Relaxed surfaces of NiIn3 (P42/mnm)

Miller indices refer to the conventional cell with roughly a = 6.9 Å, c = 7.2 Å. A slab's termination, or an adsorbate's site, needn't be the most stable one. Unless it was free, the lattice is the bulk crystal's, which may come from another functional.

A (001) slab (12 In and 4 Ni atoms), relaxed in RPBE with the first 4 atoms held:
16
Lattice="7.0026 0 0 0 7.0026 0 0 0 21.7871" pbc="T T F"
In 1.092 1.092 10.894
In 5.91 5.91 10.894
In 4.594 2.409 11.009
In 2.409 4.594 11.009
In 1.073 1.071 7.27
In 5.931 5.93 7.27
In 3.519 3.483 7.899
In 0.004 3.501 8.89
In 3.501 6.998 8.89
Ni 5.979 1.023 9.28
Ni 1.022 5.98 9.281
Ni 2.464 2.463 12.584
Ni 4.54 4.539 12.584
In 3.502 0 12.989
In 0 3.5 12.989
In 3.5 3.502 14.734

A (001) slab with H added as an adsorbate (1 H, 12 In and 4 Ni atoms), relaxed in RPBE with the first 11 atoms held:
17
Lattice="7.0026 0 0 0 7.0026 0 0 0 21.7871" pbc="T T F"
In 1.073 1.071 6.02
In 5.931 5.93 6.02
In 3.519 3.483 6.649
In 0.004 3.501 7.64
In 3.501 6.998 7.64
Ni 5.979 1.023 8.03
Ni 1.022 5.98 8.031
In 1.092 1.092 9.644
In 5.91 5.91 9.644
In 4.594 2.409 9.759
In 2.409 4.594 9.759
Ni 4.536 4.535 11.318
Ni 2.452 2.454 11.442
In 3.536 0.007 11.709
In 0.007 3.533 11.709
H 1.981 2.056 12.842
In 3.646 3.617 13.595

A (001) slab with H added as an adsorbate (1 H, 12 In and 4 Ni atoms), relaxed in RPBE with the first 9 atoms held:
17
Lattice="7.0026 0 0 0 7.0026 0 0 0 21.7871" pbc="T T F"
In 3.5 3.502 5.803
In 3.502 0 7.548
In 0 3.5 7.548
Ni 2.464 2.463 7.953
Ni 4.54 4.539 7.953
In 4.594 2.409 9.528
In 2.409 4.594 9.528
In 1.092 1.092 9.644
In 5.91 5.91 9.644
Ni 5.992 1.011 11.234
Ni 1.03 5.973 11.316
In 3.491 0.073 11.608
In 6.93 3.512 11.608
In 3.583 3.42 12.585
H 1.466 5.537 12.707
In 1.037 1.133 13.329
In 5.87 5.966 13.329
